Relaxed structures: P6/mmm ZrB2(0001) on Fm-3m Li3Sb(111)

9 cells of ZrB2(0001) on 4 of Li3Sb(111), with [2-1-10] along [10-1]; the film is strained by −2.8% and −2.8% in the plane and +2.0% along its normal. The learned potential PET-MAD placed the film on the substrate, for up to three pairs of terminations. DFT then relaxed up to 6 Å on each side of the interface, with the rest of the substrate held and the rest of the film rigid, and the same atoms of each slab alone.

The interface (72 B, 72 Li, 24 Sb and 36 Zr atoms), relaxed in r2SCAN+rVV10:
204
Lattice="-9.2287 0 0 4.6144 -7.9923 0 0 0 50.4" pbc="T T F"
Li 2.293 -4.01 7.224
Li -0.014 -0.013 7.224
Li -2.163 -6.582 7.648
Li -4.47 -2.586 7.648
Li 2.133 -6.767 7.756
Li -0.175 -2.771 7.756
Sb -4.688 -5.374 8.376
Sb -6.995 -1.378 8.376
Sb 0.051 -5.304 8.635
Sb -2.256 -1.308 8.635
Li -2.347 -4.027 9.26
Li -4.654 -0.03 9.26
Li -4.604 -7.988 9.662
Li -6.911 -3.992 9.662
Li 2.213 -6.719 10.463
Li -2.199 -6.615 10.514
Li -0.094 -2.723 10.463
Li -4.506 -2.619 10.514
Li -4.626 -5.342 11.324
Li -6.934 -1.346 11.324
Li 0.023 -5.318 11.424
Li -2.284 -1.322 11.424
Sb -2.307 -3.996 12.331
Sb 2.307 -3.996 12.331
Sb -4.614 0 12.331
Sb 0 0 12.331
Li -2.307 -6.66 13.273
Li 2.307 -6.66 13.273
Li -4.614 -2.664 13.273
Li 0 -2.664 13.273
Li -4.614 -5.328 14.214
Li 0 -5.328 14.214
Li -6.921 -1.332 14.214
Li -2.307 -1.332 14.214
Li -2.307 -3.996 15.156
Li 2.307 -3.996 15.156
Li -4.614 0 15.156
Li 0 0 15.156
Sb -2.307 -6.66 16.098
Sb 2.307 -6.66 16.098
Sb -4.614 -2.664 16.098
Sb 0 -2.664 16.098
Li -4.614 -5.328 17.04
Li 0 -5.328 17.04
Li -6.921 -1.332 17.04
Li -2.307 -1.332 17.04
Li -2.307 -3.996 17.982
Li 2.307 -3.996 17.982
Li -4.614 0 17.982
Li 0 0 17.982
Li -2.307 -6.66 18.924
Li 2.307 -6.66 18.924
Li -4.614 -2.664 18.924
Li 0 -2.664 18.924
Sb -4.614 -5.328 19.866
Sb 0 -5.328 19.866
Sb -6.921 -1.332 19.866
Sb -2.307 -1.332 19.866
Li -2.307 -3.996 20.808
Li 2.307 -3.996 20.808
Li -4.614 0 20.808
Li 0 0 20.808
Li -2.307 -6.66 21.75
Li 2.307 -6.66 21.75
Li -4.614 -2.664 21.75
Li 0 -2.664 21.75
Li -4.614 -5.328 22.691
Li 0 -5.328 22.691
Li -6.921 -1.332 22.691
Li -2.307 -1.332 22.691
Sb -0.003 -7.986 23.516
Sb -2.297 -4.005 23.503
Sb 2.299 -4 23.517
Sb -0.001 -0.004 23.77
Li -4.602 -2.675 24.378
Li -2.208 -6.601 24.514
Li 2.203 -6.607 24.527
Li -0.007 -2.793 24.515
Li -7.245 -1.167 26.04
Li -4.628 -5.735 26.075
Li -1.977 -1.147 26.074
Li -2.372 -3.98 26.33
Li 2.296 -3.98 26.326
Li -4.653 -0.034 26.322
Li -0.016 -5.343 26.415
Sb -4.645 -2.671 26.984
Sb -2.296 -6.641 27.403
Sb 2.244 -6.647 27.429
Sb -0.032 -2.723 27.406
Li -0.031 -0.007 28.451
Li -0.047 -7.134 29.119
Li -4.661 -4.531 29.073
Li -1.604 -4.438 29.12
Li 1.502 -4.441 29.121
Li -6.276 -1.746 29.065
Li -3.052 -1.75 29.077
B -1.595 -6.232 30.603
B 1.496 -6.233 30.615
B -3.151 -5.341 30.641
B -0.052 -5.338 30.64
B 3.045 -5.338 30.648
B -6.2 -3.564 30.638
B -3.129 -3.562 30.636
B -0.05 -3.556 30.605
B -4.665 -2.676 30.64
B -1.599 -2.654 30.642
B 1.494 -2.657 30.648
B -7.753 -0.892 30.647
B -4.663 -0.901 30.638
B -6.216 -0.027 30.648
B -3.118 -0.029 30.649
B -4.662 -6.24 30.651
B -1.577 -0.895 30.652
B -0.048 -0.013 30.696
Zr -3.12 -7.112 32.382
Zr -0.051 -7.114 32.379
Zr 3.022 -7.113 32.378
Zr -1.59 -4.452 32.371
Zr 1.486 -4.452 32.379
Zr -4.664 -4.443 32.404
Zr -6.197 -1.791 32.4
Zr -3.134 -1.793 32.405
Zr -0.051 -1.795 32.382
B -4.666 -6.228 34.193
B -1.588 -6.227 34.188
B 1.484 -6.226 34.188
B -3.125 -5.34 34.192
B -0.051 -5.34 34.193
B 3.024 -5.34 34.194
B -6.206 -3.564 34.195
B -3.126 -3.565 34.198
B -0.051 -3.566 34.188
B -4.665 -2.676 34.199
B -1.588 -2.678 34.192
B 1.487 -2.678 34.194
B -7.741 -0.9 34.191
B -4.666 -0.897 34.195
B -1.59 -0.899 34.193
B -6.202 -0.011 34.194
B -3.127 -0.011 34.194
B -0.051 -0.012 34.189
Zr -3.127 -7.116 35.987
Zr -0.051 -7.116 35.987
Zr 3.025 -7.116 35.987
Zr -4.665 -4.452 35.987
Zr -1.589 -4.452 35.987
Zr 1.487 -4.452 35.987
Zr -6.204 -1.788 35.987
Zr -3.127 -1.788 35.987
Zr -0.051 -1.788 35.987
B -4.665 -6.228 37.797
B -1.589 -6.228 37.797
B 1.487 -6.228 37.797
B -3.128 -5.341 37.796
B -0.051 -5.341 37.796
B 3.025 -5.341 37.796
B -6.204 -3.563 37.797
B -3.127 -3.563 37.797
B -0.051 -3.563 37.797
B -4.666 -2.677 37.796
B -1.59 -2.677 37.796
B 1.487 -2.677 37.796
B -7.742 -0.899 37.797
B -4.665 -0.899 37.797
B -1.589 -0.899 37.797
B -6.204 -0.013 37.796
B -3.128 -0.013 37.796
B -0.051 -0.013 37.796
Zr -3.129 -7.117 39.589
Zr -0.052 -7.117 39.589
Zr 3.024 -7.117 39.589
Zr -4.667 -4.453 39.589
Zr -1.591 -4.453 39.589
Zr 1.486 -4.453 39.589
Zr -6.205 -1.789 39.589
Zr -3.129 -1.789 39.589
Zr -0.052 -1.789 39.589
B -4.668 -6.231 41.407
B -1.592 -6.231 41.407
B 1.485 -6.231 41.407
B -3.129 -5.342 41.407
B -0.053 -5.342 41.407
B 3.024 -5.342 41.407
B -6.206 -3.567 41.407
B -3.13 -3.567 41.407
B -0.053 -3.567 41.407
B -4.667 -2.678 41.407
B -1.591 -2.678 41.407
B 1.485 -2.678 41.407
B -7.744 -0.902 41.407
B -4.668 -0.902 41.407
B -1.592 -0.902 41.407
B -6.205 -0.014 41.407
B -3.129 -0.014 41.407
B -0.053 -0.014 41.407
Zr -3.13 -7.116 43.14
Zr -0.054 -7.116 43.14
Zr 3.022 -7.116 43.14
Zr -4.668 -4.451 43.14
Zr -1.592 -4.451 43.14
Zr 1.484 -4.451 43.14
Zr -6.207 -1.787 43.14
Zr -3.13 -1.787 43.14
Zr -0.054 -1.787 43.14

The strained slab of P6/mmm ZrB2(0001) alone (72 B and 36 Zr atoms), relaxed in r2SCAN+rVV10:
108
Lattice="-9.2287 0 0 4.6144 -7.9923 0 0 0 25.6" pbc="T T F"
B -4.672 -6.229 6.569
B -1.595 -6.228 6.569
B 1.482 -6.228 6.569
B -3.129 -5.341 6.569
B -0.052 -5.342 6.569
B 3.025 -5.341 6.569
B -6.21 -3.564 6.569
B -3.133 -3.563 6.569
B -0.057 -3.564 6.569
B -4.667 -2.678 6.569
B -1.59 -2.677 6.569
B 1.486 -2.678 6.569
B -7.747 -0.899 6.569
B -4.671 -0.9 6.569
B -1.596 -0.899 6.569
B -6.204 -0.013 6.569
B -3.129 -0.013 6.569
B -0.052 -0.014 6.569
Zr -3.131 -7.117 8.26
Zr -0.054 -7.116 8.261
Zr 3.022 -7.117 8.26
Zr -4.669 -4.452 8.26
Zr -1.593 -4.452 8.26
Zr 1.484 -4.452 8.26
Zr -6.207 -1.788 8.26
Zr -3.131 -1.788 8.26
Zr -0.054 -1.788 8.26
B -4.671 -6.227 10.082
B -1.595 -6.227 10.082
B 1.482 -6.227 10.082
B -3.129 -5.341 10.082
B -0.053 -5.341 10.082
B 3.024 -5.341 10.082
B -6.209 -3.563 10.082
B -3.133 -3.563 10.082
B -0.056 -3.563 10.082
B -4.667 -2.677 10.082
B -1.59 -2.677 10.082
B 1.485 -2.677 10.082
B -7.747 -0.899 10.082
B -4.671 -0.899 10.082
B -1.595 -0.899 10.082
B -6.205 -0.013 10.082
B -3.129 -0.013 10.082
B -0.053 -0.013 10.082
Zr -3.131 -7.116 11.882
Zr -0.054 -7.116 11.882
Zr 3.022 -7.116 11.882
Zr -4.669 -4.452 11.882
Zr -1.593 -4.452 11.882
Zr 1.484 -4.452 11.882
Zr -6.207 -1.788 11.882
Zr -3.131 -1.788 11.882
Zr -0.054 -1.788 11.882
B -4.669 -6.227 13.691
B -1.592 -6.227 13.691
B 1.484 -6.227 13.691
B -3.131 -5.341 13.691
B -0.055 -5.341 13.691
B 3.022 -5.341 13.691
B -6.207 -3.563 13.691
B -3.131 -3.563 13.691
B -0.054 -3.563 13.691
B -4.669 -2.677 13.691
B -1.593 -2.677 13.691
B 1.483 -2.677 13.691
B -7.745 -0.899 13.691
B -4.669 -0.899 13.691
B -1.592 -0.899 13.691
B -6.207 -0.013 13.691
B -3.131 -0.013 13.691
B -0.055 -0.013 13.691
Zr -3.132 -7.117 15.484
Zr -0.056 -7.117 15.484
Zr 3.02 -7.117 15.484
Zr -4.67 -4.453 15.484
Zr -1.594 -4.453 15.484
Zr 1.482 -4.453 15.484
Zr -6.208 -1.789 15.484
Zr -3.132 -1.789 15.484
Zr -0.056 -1.789 15.484
B -4.671 -6.231 17.302
B -1.595 -6.231 17.302
B 1.481 -6.231 17.302
B -3.132 -5.342 17.302
B -0.056 -5.342 17.302
B 3.02 -5.342 17.302
B -6.209 -3.567 17.302
B -3.133 -3.567 17.302
B -0.057 -3.567 17.302
B -4.67 -2.678 17.302
B -1.594 -2.678 17.302
B 1.482 -2.678 17.302
B -7.747 -0.902 17.302
B -4.671 -0.902 17.302
B -1.595 -0.902 17.302
B -6.209 -0.014 17.302
B -3.132 -0.014 17.302
B -0.056 -0.014 17.302
Zr -3.134 -7.115 19.035
Zr -0.058 -7.115 19.035
Zr 3.019 -7.115 19.035
Zr -4.672 -4.451 19.035
Zr -1.596 -4.451 19.035
Zr 1.481 -4.451 19.035
Zr -6.21 -1.787 19.035
Zr -3.134 -1.787 19.035
Zr -0.058 -1.787 19.035

The interface (72 B, 72 Li, 24 Sb and 36 Zr atoms), relaxed in r2SCAN+rVV10:
204
Lattice="-9.2287 0 0 4.6144 -7.9923 0 0 0 50.4" pbc="T T F"
Li 2.293 -4.01 7.219
Li -0.014 -0.013 7.219
Li -2.163 -6.582 7.644
Li -4.47 -2.586 7.644
Li 2.133 -6.767 7.752
Li -0.175 -2.771 7.752
Sb -4.688 -5.374 8.371
Sb -6.995 -1.378 8.371
Sb 0.051 -5.304 8.631
Sb -2.256 -1.308 8.631
Li -2.347 -4.027 9.256
Li -4.654 -0.03 9.256
Li -4.604 -7.988 9.658
Li -6.911 -3.992 9.658
Li 2.213 -6.719 10.459
Li -2.199 -6.615 10.51
Li -0.094 -2.723 10.459
Li -4.506 -2.619 10.51
Li -4.626 -5.342 11.32
Li -6.934 -1.346 11.32
Li 0.023 -5.318 11.419
Li -2.284 -1.322 11.419
Sb -2.307 -3.996 12.326
Sb 2.307 -3.996 12.326
Sb -4.614 0 12.326
Sb 0 0 12.326
Li -2.307 -6.66 13.268
Li 2.307 -6.66 13.268
Li -4.614 -2.664 13.268
Li 0 -2.664 13.268
Li -4.614 -5.328 14.21
Li 0 -5.328 14.21
Li -6.921 -1.332 14.21
Li -2.307 -1.332 14.21
Li -2.307 -3.996 15.152
Li 2.307 -3.996 15.152
Li -4.614 0 15.152
Li 0 0 15.152
Sb -2.307 -6.66 16.094
Sb 2.307 -6.66 16.094
Sb -4.614 -2.664 16.094
Sb 0 -2.664 16.094
Li -4.614 -5.328 17.036
Li 0 -5.328 17.036
Li -6.921 -1.332 17.036
Li -2.307 -1.332 17.036
Li -2.307 -3.996 17.978
Li 2.307 -3.996 17.978
Li -4.614 0 17.978
Li 0 0 17.978
Li -2.307 -6.66 18.92
Li 2.307 -6.66 18.92
Li -4.614 -2.664 18.92
Li 0 -2.664 18.92
Sb -4.614 -5.328 19.862
Sb 0 -5.328 19.862
Sb -6.921 -1.332 19.862
Sb -2.307 -1.332 19.862
Li -2.307 -3.996 20.803
Li 2.307 -3.996 20.803
Li -4.614 0 20.803
Li 0 0 20.803
Li -2.307 -6.66 21.745
Li 2.307 -6.66 21.745
Li -4.614 -2.664 21.745
Li 0 -2.664 21.745
Li -4.614 -5.328 22.687
Li 0 -5.328 22.687
Li -6.921 -1.332 22.687
Li -2.307 -1.332 22.687
Sb 0.006 -7.945 23.555
Sb -2.265 -4.02 23.596
Sb 2.263 -4.026 23.589
Sb 0.023 -0.09 23.727
Li -4.602 -2.678 24.452
Li -0.01 -2.706 24.529
Li 2.406 -6.787 24.551
Li -2.362 -6.742 24.621
Li 0.114 -5.286 25.179
Li -6.947 -1.709 25.549
Li -2.251 -1.726 25.628
Li -6.136 -4.568 26.073
Li -2.994 -4.518 26.135
Li 0.093 -7.914 26.166
Li -4.688 -7.663 26.761
Sb -4.695 -2.431 27.219
Li -0.155 -4.904 27.811
Sb 2.178 -6.37 28.111
Sb -2.438 -6.376 28.22
Sb -0.12 -2.182 28.229
Li -6.918 -1.062 28.295
Li -2.53 -1.048 28.304
Li -4.726 -4.968 28.352
Li -6.983 -3.593 28.354
Li -2.505 -3.572 28.441
Li -0.129 -7.841 28.524
Zr -4.729 -7.683 30.683
Zr -4.726 -2.363 30.664
Zr -0.108 -5.025 30.803
Zr -1.664 -7.671 30.933
Zr 1.444 -7.674 30.919
Zr -6.268 -5.037 30.909
Zr -3.194 -5.042 30.93
Zr -7.816 -2.353 30.916
Zr -1.635 -2.337 30.927
B -3.202 -6.804 32.616
B -0.111 -6.792 32.618
B 2.976 -6.802 32.619
B -4.728 -5.921 32.609
B -1.644 -5.905 32.623
B 1.421 -5.905 32.627
B -4.728 -4.119 32.599
B -1.645 -4.134 32.619
B 1.423 -4.136 32.615
B -0.111 -3.251 32.618
B -6.252 -3.24 32.598
B -3.2 -3.239 32.603
B -6.252 -1.477 32.602
B -3.202 -1.476 32.6
B -0.111 -1.454 32.612
B -7.813 -0.577 32.612
B -4.725 -0.595 32.601
B -1.639 -0.573 32.611
Zr -4.727 -7.685 34.433
Zr -1.651 -7.688 34.413
Zr 1.427 -7.687 34.415
Zr -6.263 -5.021 34.415
Zr -3.189 -5.019 34.414
Zr -0.111 -5.021 34.43
Zr -7.801 -2.356 34.412
Zr -4.727 -2.357 34.426
Zr -1.652 -2.358 34.413
B -3.188 -6.797 36.213
B -0.112 -6.797 36.213
B 2.964 -6.797 36.213
B -4.727 -5.91 36.212
B -1.65 -5.91 36.212
B 1.426 -5.91 36.212
B -4.726 -4.132 36.213
B -1.65 -4.132 36.213
B 1.426 -4.132 36.213
B -6.265 -3.246 36.212
B -3.188 -3.246 36.212
B -0.112 -3.246 36.212
B -6.264 -1.468 36.213
B -3.188 -1.468 36.213
B -0.112 -1.468 36.213
B -7.803 -0.582 36.212
B -4.726 -0.582 36.212
B -1.65 -0.582 36.212
Zr -4.726 -7.685 38.022
Zr -1.65 -7.685 38.022
Zr 1.426 -7.685 38.022
Zr -6.264 -5.021 38.022
Zr -3.188 -5.021 38.022
Zr -0.112 -5.021 38.022
Zr -7.802 -2.357 38.022
Zr -4.726 -2.357 38.022
Zr -1.65 -2.357 38.022
B -3.187 -6.798 39.821
B -0.111 -6.798 39.821
B 2.965 -6.798 39.821
B -4.726 -5.91 39.82
B -1.65 -5.91 39.82
B 1.426 -5.91 39.82
B -4.725 -4.134 39.821
B -1.649 -4.134 39.821
B 1.427 -4.134 39.821
B -6.265 -3.246 39.82
B -3.188 -3.246 39.82
B -0.112 -3.246 39.82
B -6.263 -1.47 39.821
B -3.187 -1.47 39.821
B -0.111 -1.47 39.821
B -7.803 -0.582 39.82
B -4.726 -0.582 39.82
B -1.65 -0.582 39.82
Zr -4.726 -7.686 41.633
Zr -1.65 -7.686 41.633
Zr 1.426 -7.686 41.633
Zr -6.265 -5.022 41.633
Zr -3.188 -5.022 41.633
Zr -0.112 -5.022 41.633
Zr -7.803 -2.358 41.633
Zr -4.726 -2.358 41.633
Zr -1.65 -2.358 41.633
B -3.192 -6.801 43.331
B -0.115 -6.801 43.331
B 2.961 -6.801 43.331
B -4.727 -5.913 43.331
B -1.651 -5.913 43.331
B 1.425 -5.913 43.331
B -4.73 -4.137 43.331
B -1.653 -4.137 43.331
B 1.423 -4.137 43.331
B -6.266 -3.249 43.331
B -3.189 -3.249 43.331
B -0.113 -3.249 43.331
B -6.268 -1.473 43.331
B -3.192 -1.473 43.331
B -0.115 -1.473 43.331
B -7.804 -0.585 43.331
B -4.727 -0.585 43.331
B -1.651 -0.585 43.331

The strained slab of P6/mmm ZrB2(0001) alone (72 B and 36 Zr atoms), relaxed in r2SCAN+rVV10:
108
Lattice="-9.2287 0 0 4.6144 -7.9923 0 0 0 25.6" pbc="T T F"
Zr -4.728 -7.627 6.584
Zr -1.652 -7.627 6.584
Zr 1.424 -7.627 6.584
Zr -6.267 -4.963 6.584
Zr -3.19 -4.963 6.584
Zr -0.114 -4.963 6.584
Zr -7.805 -2.299 6.584
Zr -4.729 -2.299 6.584
Zr -1.652 -2.299 6.584
B -3.192 -6.737 8.311
B -0.116 -6.737 8.311
B 2.96 -6.737 8.311
B -4.726 -5.852 8.311
B -1.65 -5.852 8.311
B 1.426 -5.852 8.311
B -4.731 -4.074 8.311
B -1.654 -4.073 8.311
B 1.422 -4.074 8.311
B -6.264 -3.188 8.311
B -3.188 -3.188 8.311
B -0.112 -3.188 8.311
B -6.269 -1.41 8.311
B -3.192 -1.409 8.311
B -0.116 -1.41 8.311
B -7.803 -0.523 8.311
B -4.726 -0.523 8.311
B -1.65 -0.523 8.311
Zr -4.728 -7.627 10.114
Zr -1.652 -7.627 10.114
Zr 1.424 -7.627 10.114
Zr -6.266 -4.963 10.114
Zr -3.19 -4.963 10.114
Zr -0.114 -4.963 10.114
Zr -7.804 -2.298 10.114
Zr -4.728 -2.298 10.114
Zr -1.652 -2.298 10.114
B -3.19 -6.738 11.913
B -0.113 -6.738 11.913
B 2.963 -6.738 11.913
B -4.728 -5.851 11.912
B -1.652 -5.851 11.912
B 1.424 -5.851 11.912
B -4.728 -4.074 11.913
B -1.652 -4.074 11.913
B 1.425 -4.074 11.913
B -6.266 -3.187 11.912
B -3.19 -3.187 11.912
B -0.114 -3.187 11.912
B -6.266 -1.409 11.913
B -3.19 -1.409 11.913
B -0.113 -1.409 11.913
B -7.804 -0.523 11.912
B -4.728 -0.523 11.912
B -1.652 -0.523 11.912
Zr -4.728 -7.626 13.722
Zr -1.652 -7.626 13.722
Zr 1.425 -7.626 13.722
Zr -6.266 -4.962 13.722
Zr -3.19 -4.962 13.722
Zr -0.113 -4.962 13.722
Zr -7.804 -2.298 13.722
Zr -4.728 -2.298 13.722
Zr -1.652 -2.298 13.722
B -3.189 -6.739 15.521
B -0.113 -6.739 15.521
B 2.964 -6.739 15.521
B -4.728 -5.851 15.52
B -1.652 -5.851 15.52
B 1.424 -5.851 15.52
B -4.727 -4.075 15.521
B -1.651 -4.075 15.521
B 1.426 -4.075 15.521
B -6.266 -3.187 15.52
B -3.19 -3.187 15.52
B -0.114 -3.187 15.52
B -6.265 -1.411 15.521
B -3.189 -1.411 15.521
B -0.113 -1.411 15.521
B -7.804 -0.523 15.52
B -4.728 -0.523 15.52
B -1.652 -0.523 15.52
Zr -4.728 -7.627 17.332
Zr -1.652 -7.627 17.332
Zr 1.424 -7.627 17.332
Zr -6.266 -4.963 17.332
Zr -3.19 -4.963 17.332
Zr -0.114 -4.963 17.332
Zr -7.804 -2.299 17.332
Zr -4.728 -2.299 17.332
Zr -1.652 -2.299 17.332
B -3.193 -6.742 19.03
B -0.117 -6.742 19.03
B 2.959 -6.742 19.03
B -4.729 -5.854 19.031
B -1.653 -5.854 19.031
B 1.423 -5.854 19.031
B -4.731 -4.078 19.03
B -1.655 -4.078 19.03
B 1.421 -4.078 19.03
B -6.267 -3.19 19.031
B -3.191 -3.19 19.031
B -0.115 -3.19 19.031
B -6.269 -1.414 19.03
B -3.193 -1.414 19.03
B -0.117 -1.414 19.03
B -7.805 -0.526 19.031
B -4.729 -0.526 19.031
B -1.653 -0.526 19.031
